Relaxed structures from a DFT study of the (1 1 12)[1-10] symmetric tilt grain boundary in C11b WSi2

They can include metastable forms and reference structures, such as a clean host or a free molecule. Learned potentials proposed many of the starting structures, and made any amorphous part.

One form of the boundary (76 Si and 38 W atoms), relaxed in r2SCAN:
114
Lattice="4.5419 0 0 -2.2709 14.1733 0 0 0 24.5995" pbc="T T T"
Si -0.627 5.379 0.031
Si 3.97 2.825 0.641
W -0.562 12.301 0.585
Si 1.624 7.555 0.66
W 4.004 0.291 1.224
Si -0.59 9.752 1.233
Si 1.642 5.002 1.314
Si 1.706 11.939 1.849
W 1.7 2.465 1.891
Si -0.671 7.202 1.918
Si 1.726 9.394 2.489
Si -0.516 14.149 2.522
W -0.631 4.63 2.573
Si 3.993 2.052 3.132
Si -0.58 11.625 3.079
W 1.559 6.842 3.175
W -0.533 9.083 3.674
Si 1.575 4.3 3.796
Si 1.801 13.753 3.765
W 1.679 11.215 4.295
Si -0.827 6.532 4.415
Si 1.736 1.8 4.602
Si 3.601 3.719 4.963
Si 1.956 8.66 4.958
W -0.422 13.372 4.993
Si -0.725 10.896 5.423
W 4.014 1.356 5.727
Si 0.779 6.798 6.071
Si 2.057 13.061 6.23
Si 3.044 4.892 6.798
W 0.577 9.441 6.792
Si 0.699 2.784 7.271
W 3.023 7.324 7.337
Si 0.326 11.945 7.317
Si 2.7 0.515 7.787
Si 2.817 9.84 7.872
W 0.712 5.203 8.031
W 2.913 3.005 8.547
Si 0.695 7.696 8.601
Si -1.809 12.475 8.555
W 0.514 0.831 9.094
Si 2.961 5.549 9.223
Si 0.576 10.229 9.213
Si 0.637 3.347 9.78
Si 2.922 8.091 9.827
W 0.492 12.808 9.76
Si 2.791 1.161 10.354
W -1.697 10.619 10.428
Si 0.656 5.893 10.47
Si 2.883 3.703 11.043
Si -1.756 13.177 11.006
W 0.632 8.437 11.109
Si 0.556 1.521 11.634
W 2.912 6.262 11.709
Si 0.574 10.977 11.687
W 0.605 4.057 12.295
Si 2.898 8.794 12.331
Si 0.538 13.521 12.293
W 2.833 1.872 12.885
Si -1.699 11.348 12.941
Si 0.647 6.618 12.96
Si 2.861 4.422 13.533
W -1.733 13.882 13.524
Si 0.629 9.171 13.614
Si 0.565 2.235 14.149
Si 2.942 6.972 14.218
W 0.571 11.708 14.191
Si 2.787 0.025 14.822
Si 0.545 4.779 14.789
W 2.902 9.543 14.873
Si 2.851 2.549 15.379
Si -1.722 12.122 15.432
W 0.712 7.331 15.475
W 2.804 5.091 15.974
Si 0.47 0.42 16.065
Si 0.696 9.873 16.096
W 0.592 2.959 16.595
Si 3.098 7.642 16.715
Si 0.535 12.373 16.902
W 2.693 0.801 17.293
Si 0.315 5.514 17.258
Si -1.33 10.454 17.263
Si 2.996 3.277 17.723
W -1.743 12.817 18.027
Si 1.492 7.375 18.371
Si 0.214 1.113 18.53
W 1.694 4.733 19.092
Si -0.773 9.281 19.098
Si 1.945 2.228 19.617
W -0.752 6.849 19.637
Si 1.572 11.39 19.571
Si -0.429 13.659 20.086
Si -0.546 4.334 20.172
W 1.559 8.971 20.331
W -0.642 11.169 20.847
Si 4.08 1.698 20.855
Si 1.576 6.478 20.9
W 1.757 13.342 21.394
Si 1.695 3.945 21.513
Si -0.69 8.625 21.522
W 1.779 1.365 22.06
Si -0.651 6.082 22.126
Si 1.634 10.827 22.08
W 3.968 3.554 22.727
Si -0.52 13.012 22.654
Si 1.615 8.28 22.77
Si 4.027 0.997 23.306
Si -0.613 10.47 23.343
W 1.638 5.736 23.409
Si 1.715 12.652 23.933
Si 1.697 3.196 23.986
W -0.641 7.912 24.009
Si 1.733 0.652 24.593
W 1.666 10.116 24.594

One form of the boundary (76 Si and 38 W atoms), relaxed in r2SCAN:
114
Lattice="4.5419 0 0 -2.2709 14.1733 0 0 0 24.7798" pbc="T T T"
Si -0.714 5.436 -0.002
W 1.572 10.142 0.003
Si 3.865 2.885 0.621
Si 1.54 7.599 0.64
W -0.683 12.327 0.607
W 3.885 0.331 1.216
Si -0.686 9.786 1.241
Si 1.548 5.056 1.284
W 1.592 2.525 1.847
Si -0.755 7.246 1.911
Si 1.582 11.978 1.876
Si 1.628 0.02 2.497
W -0.73 4.698 2.548
Si 1.63 9.436 2.511
Si 3.88 2.086 3.086
Si -0.706 11.645 3.115
W 1.474 6.888 3.168
W -0.622 9.131 3.706
Si 1.484 4.343 3.769
Si 1.676 13.757 3.796
Si -0.889 6.6 4.448
W 1.556 11.236 4.371
Si 1.604 1.864 4.51
Si 3.535 3.758 4.92
W -0.547 13.43 4.923
Si 1.889 8.647 4.961
Si -0.843 10.976 5.541
W 3.898 1.396 5.573
Si 0.789 6.758 6.103
Si 3.088 4.825 6.849
W 0.585 9.445 6.808
Si 0.86 12.006 7.026
Si -1.602 14.025 6.994
Si 0.702 2.617 7.343
W 3.056 7.285 7.376
Si 2.943 0.475 7.906
Si 2.869 9.81 7.906
W 0.767 5.143 8.072
W 2.982 2.936 8.614
Si 0.746 7.66 8.629
Si -1.65 12.359 8.67
Si 0.649 10.233 9.223
W 0.709 0.747 9.315
Si 3.026 5.505 9.271
W 0.646 12.771 9.835
Si 0.715 3.293 9.862
Si 2.99 8.044 9.868
Si 2.965 1.129 10.486
Si 0.732 5.847 10.522
W -1.603 10.563 10.481
Si 2.976 3.662 11.13
Si -1.612 13.105 11.117
W 0.713 8.39 11.154
Si 0.675 10.924 11.738
Si 0.69 1.495 11.773
W 2.996 6.211 11.776
W 0.699 4.031 12.393
Si 2.985 8.737 12.388
Si 0.663 13.476 12.368
W 2.954 1.846 12.997
Si 0.731 6.575 13.03
Si -1.594 11.288 13.011
Si 2.957 4.387 13.631
W -1.614 13.842 13.606
Si 0.723 9.117 13.674
W 0.679 11.648 14.237
Si 0.688 2.195 14.265
Si 3.026 6.927 14.301
Si 0.641 4.737 14.901
W 3.001 9.476 14.938
Si 0.643 14.153 14.887
Si 2.976 2.529 15.505
Si -1.609 12.087 15.476
W 0.797 7.286 15.558
W 2.893 5.042 16.096
Si 0.595 0.416 16.186
Si 0.787 9.83 16.159
W 0.715 2.937 16.761
Si 3.16 7.574 16.838
Si 0.667 12.309 16.899
W 2.818 0.743 17.313
Si -1.264 10.415 17.31
Si 0.382 5.526 17.351
Si 3.114 3.198 17.931
W -1.627 12.778 17.963
Si 1.481 7.415 18.493
W 1.686 4.729 19.198
Si -0.817 9.348 19.239
Si 3.873 0.148 19.384
Si 1.411 2.167 19.416
Si 1.569 11.556 19.733
W -0.785 6.888 19.766
Si -0.598 4.363 20.296
Si -0.672 13.698 20.295
W 1.503 9.031 20.462
Si 1.525 6.513 21.019
W -0.711 11.237 21.004
Si 3.921 1.815 21.059
Si 1.622 3.941 21.612
Si -0.755 8.668 21.661
W 1.562 13.426 21.705
W 1.625 1.402 22.225
Si -0.719 6.129 22.258
Si 1.556 10.881 22.252
W 3.874 3.61 22.871
Si 1.539 8.326 22.911
Si -0.694 13.044 22.876
Si 3.883 1.068 23.507
W 1.558 5.784 23.544
Si -0.705 10.511 23.52
Si 1.596 3.25 24.128
W -0.725 7.962 24.166
Si 1.581 12.679 24.163
Si 1.608 0.697 24.758

One form of the boundary (80 Si and 40 W atoms), relaxed in r2SCAN:
120
Lattice="4.5419 0 0 -2.2709 14.1733 0 0 0 25.6993" pbc="T T T"
Si 2.822 1.839 0.007
Si 0.506 6.559 0.002
Si 2.768 8.739 0.59
W 0.555 13.468 0.561
Si 0.532 4.012 0.658
W 0.56 1.468 1.229
Si 0.549 10.927 1.174
Si 2.792 6.188 1.286
Si -1.729 13.117 1.829
W 2.814 3.664 1.9
Si 0.469 8.388 1.854
Si -1.683 10.584 2.443
Si 2.841 1.16 2.497
W 0.524 5.852 2.561
W 2.689 8.027 3.108
Si 0.519 12.786 3.052
Si 0.541 3.266 3.156
W 0.599 10.251 3.611
Si 0.628 0.727 3.787
Si 2.825 5.505 3.791
W -1.767 12.364 4.289
Si 0.282 7.73 4.38
Si 2.863 2.936 4.532
W 2.916 0.365 4.921
Si -1.412 9.788 4.897
Si 0.837 4.971 5.062
Si 0.367 12.051 5.406
W 0.571 2.509 5.671
Si 1.927 7.943 5.97
Si 1.378 0.364 6.7
Si -0.507 5.881 6.654
W 1.721 10.525 6.695
Si 1.78 13.052 7.071
Si 1.886 3.799 7.212
W -0.392 8.35 7.209
Si 3.767 1.469 7.607
Si -0.564 10.862 7.781
W 1.787 6.22 7.855
W -0.487 4.01 8.45
Si 1.819 8.729 8.485
Si -0.551 13.358 8.599
W 1.663 1.802 8.96
Si -0.492 6.559 9.082
Si 1.725 11.259 9.113
Si 1.786 4.368 9.67
Si -0.495 9.095 9.718
W 1.69 13.819 9.676
Si 3.947 2.17 10.242
Si 1.776 6.903 10.344
W -0.544 11.603 10.355
Si 1.694 0.003 10.932
Si -0.507 4.719 10.931
W 1.756 9.43 11.002
Si 1.718 2.529 11.537
W -0.5 7.262 11.602
Si 1.725 11.97 11.594
Si 3.984 0.345 12.187
W 1.76 5.071 12.182
Si -0.524 9.779 12.243
W 4 2.886 12.773
Si 1.765 7.614 12.851
Si -0.551 12.335 12.857
W 1.716 0.705 13.41
Si -0.497 5.434 13.44
Si 1.739 10.161 13.508
Si 1.722 3.247 14.024
Si -0.521 7.985 14.136
W 1.711 12.705 14.079
Si 4 1.056 14.679
Si 1.802 5.785 14.704
W -0.543 10.509 14.75
Si 3.954 3.59 15.293
Si -0.57 13.013 15.347
W 1.747 8.322 15.411
Si 1.752 1.387 15.902
W -0.418 6.146 15.957
Si 1.73 10.907 16.005
W 1.672 3.922 16.461
Si -0.554 8.668 16.641
Si 1.643 13.447 16.636
W 4.038 1.809 17.139
Si 1.989 6.443 17.23
Si -0.592 11.238 17.382
Si 3.683 4.385 17.747
W -0.646 13.808 17.77
Si 1.434 9.203 17.911
Si 1.904 2.123 18.256
W 1.7 11.664 18.52
Si 0.344 6.23 18.82
W 0.55 3.648 19.545
Si 2.778 8.292 19.504
Si 0.893 13.81 19.55
Si 0.491 1.121 19.921
W 2.663 5.823 20.058
Si 0.385 10.374 20.061
Si -1.496 12.704 20.457
Si 2.835 3.311 20.63
W 0.484 7.953 20.705
Si 0.452 5.445 21.335
W 2.758 10.163 21.299
Si 2.822 0.816 21.449
W 0.608 12.371 21.81
Si 2.763 7.614 21.932
Si 0.546 2.914 21.963
W 0.58 0.354 22.525
Si 0.485 9.805 22.52
Si 2.766 5.078 22.568
Si -1.676 12.003 23.092
W 2.815 2.57 23.205
Si 0.495 7.27 23.193
Si 2.778 9.455 23.78
Si 0.577 14.171 23.782
W 0.515 4.743 23.851
Si 0.546 2.203 24.443
Si 0.553 11.644 24.387
W 2.771 6.912 24.452
W 0.511 9.103 25.032
Si -1.713 13.828 25.037
Si 2.795 4.395 25.093
W -1.729 11.287 25.622

One form of the boundary (152 Si and 76 W atoms), relaxed in r2SCAN:
228
Lattice="9.0838 0 0 -2.2709 14.1733 0 0 0 24.574" pbc="T T T"
Si 3.943 6.406 0.004
W 1.725 11.124 0.007
W 6.271 11.12 0.01
Si -0.563 3.859 0.591
Si 3.965 3.884 0.619
Si 6.229 8.58 0.649
W -0.521 13.324 0.595
W 4.025 13.317 0.6
Si 1.706 8.589 0.651
W 4.014 1.325 1.202
W 8.558 1.316 1.19
Si 6.199 6.06 1.231
Si 1.661 6.072 1.275
Si -0.532 10.767 1.255
Si 4.003 10.752 1.269
W 6.259 3.474 1.814
Si 1.766 12.975 1.847
Si 6.302 12.954 1.841
W 1.682 3.526 1.891
Si -0.632 8.226 1.934
Si 3.939 8.172 2.003
Si 1.769 0.992 2.485
Si 6.284 0.975 2.476
W 3.923 5.646 2.468
W -0.622 5.702 2.484
Si 1.767 10.43 2.517
Si 6.287 10.405 2.516
Si 3.962 3.147 3.099
Si 8.523 3.121 3.069
Si -0.474 12.622 3.091
Si 4.053 12.598 3.099
W 1.632 7.902 3.183
W 6.224 7.851 3.197
Si 6.163 5.265 3.55
Si 8.629 0.596 3.706
Si 1.654 5.418 3.746
Si 4.044 0.621 3.781
W -0.518 10.066 3.754
W 4.021 10.056 3.78
W 1.802 12.294 4.302
W 6.352 12.263 4.294
Si 6.211 2.735 4.396
Si 1.681 2.756 4.438
Si -0.707 7.52 4.511
Si 8.156 4.857 4.912
W 1.808 0.226 4.975
W 6.389 0.21 4.998
Si 6.365 9.819 4.983
Si 1.728 9.953 4.999
Si 4.021 4.955 5.175
Si 3.057 7.918 5.258
W 3.98 2.448 5.512
W 8.499 2.368 5.492
Si 5.863 6.458 5.47
Si 4.18 11.873 5.506
Si -0.421 11.971 5.519
Si 0.907 5.836 6.062
Si 6.437 13.931 6.222
W 0.658 8.416 6.537
W 5.129 8.515 6.62
Si 2.482 13.216 6.614
Si 2.646 3.872 6.849
Si 7.193 3.821 6.863
W 7.533 6.31 7.222
Si 5.366 1.509 7.265
Si 0.849 1.612 7.299
W 2.92 6.352 7.331
Si 0.393 10.823 7.3
Si 5.263 10.933 7.28
Si 0.313 13.855 7.607
Si 7.44 8.915 7.718
Si 2.893 8.946 7.785
W 5.051 4.162 7.947
Si 4.931 13.659 7.933
W 0.531 4.134 8.008
Si 0.653 6.679 8.519
Si 5.19 6.682 8.455
Si -1.736 11.448 8.482
Si 2.797 11.386 8.457
W 2.871 2.019 8.612
W 7.405 2.011 8.609
Si 5.121 9.187 9.145
W 2.734 13.933 9.109
W -1.8 13.965 9.111
Si 2.822 4.543 9.221
Si 7.346 4.564 9.182
Si 0.591 9.159 9.158
Si 7.413 7.089 9.748
W 0.541 11.741 9.69
W 5.063 11.766 9.718
Si 0.595 2.321 9.801
Si 5.129 2.351 9.77
Si 2.889 7.087 9.78
Si 2.765 0.129 10.339
Si 7.312 0.155 10.387
Si 0.558 4.879 10.441
Si 5.104 4.878 10.423
W 2.85 9.586 10.401
W 7.388 9.588 10.374
W 0.588 7.403 11.045
W 5.144 7.397 11.031
Si -1.725 12.128 10.962
Si 2.803 12.104 10.978
Si 2.828 2.681 11.061
Si 7.36 2.69 11.052
Si 0.519 0.499 11.631
Si 5.052 0.502 11.641
Si 5.111 9.935 11.642
Si 0.574 9.962 11.613
W 2.841 5.241 11.711
W 7.382 5.238 11.687
Si 0.534 12.511 12.239
W 5.088 3.049 12.294
W 0.542 3.054 12.297
Si 2.87 7.768 12.291
Si 7.399 7.766 12.268
Si 5.072 12.489 12.268
W 7.334 0.849 12.882
W 2.788 0.856 12.887
Si 0.584 5.593 12.936
Si 5.107 5.584 12.938
Si 2.848 10.289 12.906
Si 7.376 10.314 12.878
Si 7.345 3.407 13.542
Si 0.614 8.114 13.518
W 2.799 12.849 13.489
W -1.745 12.857 13.478
Si 2.81 3.421 13.556
Si 5.152 8.102 13.562
Si 0.511 1.219 14.128
Si 5.047 1.198 14.134
W 0.554 10.699 14.101
Si 7.445 5.947 14.221
W 5.131 10.647 14.178
Si 2.873 6.001 14.29
Si 5.046 3.743 14.804
Si 0.526 3.768 14.803
W 2.889 8.528 14.755
W 7.435 8.472 14.771
Si 0.529 13.199 14.764
Si 5.044 13.181 14.772
Si 2.76 1.575 15.386
Si 7.287 1.551 15.378
Si 2.851 11.027 15.386
Si -1.711 11.053 15.356
W 0.589 6.323 15.484
W 5.18 6.271 15.47
Si 0.65 8.908 15.837
W 7.331 4.107 16.041
Si 5.159 8.756 16.033
Si -1.817 13.577 15.993
W 2.792 4.118 16.067
Si 2.769 13.552 16.068
W 0.461 1.91 16.581
W 5.011 1.879 16.589
Si 0.601 11.439 16.683
Si 5.132 11.417 16.725
Si 7.519 6.653 16.798
Si -1.343 9.316 17.199
Si 5.085 4.22 17.286
Si 0.448 4.354 17.27
W 5.005 13.947 17.262
W 0.424 13.963 17.285
Si 3.756 6.256 17.545
Si 2.792 9.219 17.462
Si 7.234 2.202 17.806
Si 2.633 2.301 17.793
Si 0.95 7.715 17.757
W 2.833 11.726 17.799
W -1.686 11.805 17.779
Si 5.905 8.337 18.349
Si 0.376 0.242 18.509
W 6.155 5.758 18.824
Si 4.331 0.957 18.901
W 1.684 5.658 18.907
Si 4.167 10.301 19.136
Si -0.38 10.352 19.15
W -0.72 7.864 19.509
Si 1.55 3.24 19.567
Si 6.42 3.35 19.587
W 3.893 7.821 19.618
Si 5.964 12.561 19.586
Si 1.447 12.664 19.552
Si 6.5 0.318 19.894
Si -0.627 5.258 20.005
Si 3.92 5.227 20.072
Si 1.882 0.514 20.22
W 1.762 10.011 20.234
W 6.282 10.039 20.295
Si 4.016 2.787 20.744
Si 1.623 7.491 20.742
Si 8.549 2.725 20.769
Si 6.16 7.494 20.806
W -0.593 12.162 20.896
W 3.942 12.155 20.899
W 4.079 0.24 21.396
W 8.613 0.209 21.398
Si 1.692 4.986 21.432
Si 6.222 5.014 21.445
Si -0.533 9.61 21.469
Si 3.991 9.631 21.508
W 1.749 2.407 22.005
W 6.272 2.432 21.977
Si -0.6 7.084 22.035
Si 3.924 7.087 22.067
Si 1.684 11.822 22.057
Si 6.218 11.852 22.088
Si 4.048 14.044 22.626
W -0.575 4.585 22.661
W 3.963 4.587 22.688
Si 1.708 9.296 22.71
Si 6.255 9.295 22.728
Si -0.499 14.019 22.674
Si 8.537 2.046 23.249
Si 4.01 2.069 23.265
W 1.669 6.776 23.318
W 6.225 6.77 23.332
Si -0.548 11.484 23.339
Si 3.984 11.492 23.348
Si 1.702 4.239 23.929
Si 6.239 4.211 23.9
Si 1.761 13.672 23.928
Si 6.294 13.675 23.918
W -0.569 8.935 23.974
W 3.972 8.932 23.998
Si 6.279 1.663 24.526
Si 1.741 1.684 24.555
Si -0.586 6.407 24.555

One form of the boundary (76 Si and 38 W atoms), relaxed in r2SCAN:
114
Lattice="4.5419 0 0 -2.2709 14.1733 0 0 0 24.6665" pbc="T T T"
Si 1.649 0.798 0.029
Si -0.665 5.55 0.007
Si 3.875 2.996 0.62
Si 1.603 7.708 0.624
W -0.608 12.455 0.653
W 3.937 0.414 1.219
Si -0.601 9.921 1.247
Si 1.604 5.185 1.294
W 1.598 2.643 1.867
Si -0.69 7.385 1.9
Si 1.66 12.039 1.854
Si 1.73 9.513 2.485
W -0.669 4.878 2.588
Si 1.821 0.252 2.756
Si 3.814 2.332 2.996
W 1.507 6.981 3.161
Si -0.622 11.816 3.183
Si 1.915 13.774 3.618
W -0.509 9.264 3.706
Si 1.656 4.279 3.769
W 1.657 11.254 4.339
Si -0.843 6.737 4.434
W 0.625 1.615 4.886
Si 2.009 8.715 4.972
Si -0.287 3.98 5.064
Si -0.7 11.217 5.608
W 0.533 13.624 5.561
Si 2.88 1.989 6.031
Si 0.814 6.796 6.051
Si -1.715 13.977 6.684
Si 2.878 4.677 6.769
W 0.592 9.408 6.768
Si 1.157 11.849 7.179
Si 0.617 2.416 7.305
W 3.025 7.194 7.294
W 0.643 5.02 7.925
Si 2.877 9.757 7.861
Si 2.867 0.26 7.978
W 2.891 2.826 8.565
Si 0.703 7.572 8.557
Si -1.585 12.301 8.664
W 0.608 0.651 9.227
Si 2.917 5.403 9.173
Si 0.631 10.123 9.203
Si 0.622 3.195 9.799
Si 2.942 7.939 9.808
W 0.635 12.634 9.861
Si 0.654 5.738 10.434
Si 2.882 1.009 10.459
W -1.628 10.442 10.468
Si 2.891 3.551 11.084
W 0.665 8.271 11.102
Si -1.635 12.998 11.09
Si 0.609 1.386 11.714
W 2.927 6.092 11.702
Si 0.652 10.802 11.717
W 0.617 3.929 12.309
Si 2.936 8.624 12.34
Si 0.622 13.376 12.362
W 2.879 1.718 12.986
Si 0.667 6.466 12.958
Si -1.604 11.177 12.953
Si 2.872 4.252 13.58
Si 0.667 8.988 13.627
W -1.666 13.76 13.552
Si 0.611 2.134 14.188
Si 2.961 6.788 14.233
W 0.673 11.53 14.2
Si 0.541 4.66 14.818
W 2.94 9.295 14.921
Si 0.45 13.921 15.089
Si -1.543 11.841 15.33
Si 2.893 2.357 15.516
W 0.763 7.192 15.494
Si 0.356 0.399 15.951
W 2.78 4.91 16.04
Si 0.615 9.894 16.102
W 0.614 2.92 16.672
Si 3.114 7.436 16.767
W 1.646 12.558 17.219
Si 0.261 5.458 17.305
Si 2.558 10.193 17.397
W 1.738 0.55 17.895
Si 2.971 2.956 17.941
Si 1.457 7.378 18.384
Si -0.609 12.184 18.364
Si 3.986 0.196 19.017
W 1.679 4.765 19.101
Si -0.607 9.497 19.102
Si 1.114 2.324 19.513
W -0.754 6.979 19.627
Si 1.653 11.757 19.639
Si -0.606 4.416 20.194
W 1.628 9.154 20.258
Si -0.596 13.914 20.311
Si 1.568 6.601 20.89
W -0.62 11.347 20.899
Si 3.856 1.872 20.998
Si 1.64 4.051 21.536
Si -0.646 8.77 21.506
W 1.663 13.522 21.56
Si -0.671 6.234 22.141
Si 1.649 10.978 22.132
W 1.636 1.539 22.194
W 3.899 3.731 22.801
Si 1.617 8.435 22.768
Si -0.611 13.164 22.792
Si 3.906 1.176 23.423
W 1.606 5.902 23.436
Si -0.62 10.623 23.418
W -0.656 8.081 24.035
Si 1.662 12.787 24.047
Si 1.619 3.371 24.051
W 1.654 10.244 24.642

The cleaved cell (80 Si and 40 W atoms), relaxed in r2SCAN:
120
Lattice="4.5419 0 0 -2.2709 14.1733 0 0 0 38.6993" pbc="T T F"
Si 1.758 8.025 6.498
W 1.762 10.47 7.103
Si 2.012 12.991 7.534
W -0.511 8.417 7.643
Si 1.761 3.8 7.664
Si 4.078 1.21 8.12
Si -0.504 10.911 8.111
W 1.761 6.218 8.237
W -0.509 3.942 8.847
Si -0.492 13.497 8.767
Si 1.76 8.716 8.882
Si -0.509 6.481 9.313
W 1.776 1.813 9.379
Si 1.754 11.264 9.455
Si 1.763 4.357 10.053
Si -0.513 9.069 10.074
W 1.749 13.758 10.096
Si 4.042 2.141 10.615
Si 1.765 6.877 10.684
W -0.511 11.598 10.701
Si -0.504 4.701 11.278
Si -0.514 14.133 11.282
W 1.759 9.412 11.36
Si 1.763 2.498 11.902
W -0.501 7.244 11.95
Si 1.751 11.944 11.957
W 1.772 5.06 12.549
Si 4.025 0.325 12.56
Si -0.513 9.784 12.585
W 4.033 2.876 13.15
Si 1.771 7.598 13.205
Si -0.522 12.325 13.212
W 1.751 0.692 13.787
Si -0.485 5.42 13.795
Si 1.755 10.144 13.872
Si 1.75 3.234 14.387
Si -0.507 7.972 14.482
W 1.741 12.683 14.45
Si 4.032 1.041 15.045
Si 1.817 5.774 15.065
W -0.523 10.492 15.115
Si -0.563 3.578 15.658
Si -0.541 13.001 15.707
W 1.761 8.308 15.774
Si 1.781 1.377 16.269
W -0.402 6.136 16.317
Si 1.752 10.894 16.37
W 1.696 3.914 16.829
Si -0.537 8.657 16.996
Si 1.671 13.433 17.001
W 4.065 1.797 17.513
Si 2.007 6.436 17.588
Si -0.568 11.229 17.745
Si 3.71 4.375 18.106
W -0.619 13.797 18.133
Si 1.435 9.191 18.285
Si 1.93 2.112 18.621
W 1.726 11.654 18.888
Si 0.368 6.223 19.18
W 0.573 3.639 19.907
Si 2.807 8.295 19.865
Si 0.902 13.791 19.923
Si 0.499 1.113 20.273
W 2.687 5.818 20.417
Si 0.407 10.376 20.434
Si -1.474 12.703 20.826
Si 2.856 3.306 20.991
W 0.511 7.952 21.063
Si 0.475 5.441 21.691
W 2.783 10.162 21.67
Si 2.843 0.806 21.817
W 0.627 12.367 22.189
Si 0.565 2.903 22.319
Si 2.791 7.612 22.291
W 0.599 0.344 22.892
Si 2.787 5.076 22.922
Si 0.512 9.801 22.889
Si -1.656 11.996 23.467
W 2.831 2.562 23.563
Si 0.523 7.269 23.554
W 0.535 4.733 24.203
Si 2.806 9.454 24.15
Si 0.594 14.16 24.153
Si 0.56 2.194 24.795
W 2.801 6.909 24.801
Si 0.574 11.638 24.774
Si 2.813 4.392 25.439
W 0.545 9.103 25.405
Si -1.695 13.812 25.409
W -1.707 11.284 26.008
Si 2.833 1.827 26.067
Si 0.537 6.561 26.052
Si 2.816 8.734 26.647
W 0.57 13.456 26.648
Si 0.547 4.006 26.699
W 0.561 1.449 27.279
Si 2.813 6.184 27.332
Si 0.56 10.908 27.28
W 2.82 3.664 27.95
Si 0.549 8.384 27.932
Si -1.704 13.076 27.914
Si 2.83 10.553 28.548
Si 2.83 1.125 28.56
W 0.543 5.83 28.591
W 2.821 8.015 29.116
Si 0.55 3.293 29.16
Si 0.564 12.76 29.176
Si 0.559 0.733 29.76
W 0.556 10.218 29.771
Si 2.816 5.556 29.895
W -1.707 12.378 30.388
Si 2.823 2.953 30.525
Si 0.544 7.697 30.479
W 2.829 0.4 30.998
Si 2.833 9.776 31.011
Si 0.568 4.938 31.058
W 0.551 2.513 31.516
Si 0.57 12.072 31.574
Si 2.775 7.503 31.716
Si 0.559 0.144 32.201
